Relaxed crystal structures

Li7Mo12S16 (P1), relaxed in r2SCAN:
{"group": "P1", "cell": {"a": 6.661, "b": 6.686, "c": 13.398, "alpha": 95.26, "beta": 94.19, "gamma": 95.03}, "sites": [["Li", "1a", 0, 0, 0], ["Li", "1a", 0.0001, 0.596, 0.8124], ["Li", "1a", 0.0714, 0.0779, 0.7315], ["Li", "1a", 0.4124, 0.9452, 0.3049], ["Li", "1a", 0.5818, 0.9948, 0.7887], ["Li", "1a", 0.9412, 0.1247, 0.2658], ["Li", "1a", 0.9908, 0.9969, 0.49], ["Mo", "1a", 0.2608, 0.3926, 0.0697], ["Mo", "1a", 0.257, 0.3957, 0.5687], ["Mo", "1a", 0.4311, 0.5259, 0.4128], ["Mo", "1a", 0.4351, 0.5246, 0.9141], ["Mo", "1a", 0.4748, 0.7454, 0.5896], ["Mo", "1a", 0.4772, 0.7461, 0.0919], ["Mo", "1a", 0.5657, 0.2194, 0.4998], ["Mo", "1a", 0.5689, 0.2165, 1.0021], ["Mo", "1a", 0.6085, 0.4374, 0.6767], ["Mo", "1a", 0.6117, 0.4393, 0.1804], ["Mo", "1a", 0.785, 0.5703, 0.025], ["Mo", "1a", 0.7857, 0.5715, 0.5218], ["S", "1a", 0.1532, 0.6897, 0.9863], ["S", "1a", 0.1531, 0.6898, 0.4846], ["S", "1a", 0.2319, 0.1952, 0.4008], ["S", "1a", 0.2408, 0.1914, 0.9019], ["S", "1a", 0.31, 0.6002, 0.232], ["S", "1a", 0.3116, 0.6072, 0.732], ["S", "1a", 0.3943, 0.1113, 0.6498], ["S", "1a", 0.4023, 0.1135, 0.1516], ["S", "1a", 0.643, 0.8532, 0.4396], ["S", "1a", 0.6466, 0.8509, 0.9425], ["S", "1a", 0.7333, 0.355, 0.8587], ["S", "1a", 0.736, 0.3606, 0.361], ["S", "1a", 0.8039, 0.7702, 0.19], ["S", "1a", 0.8096, 0.7747, 0.6887], ["S", "1a", 0.8911, 0.2718, 0.6061], ["S", "1a", 0.894, 0.2729, 0.1072]]}
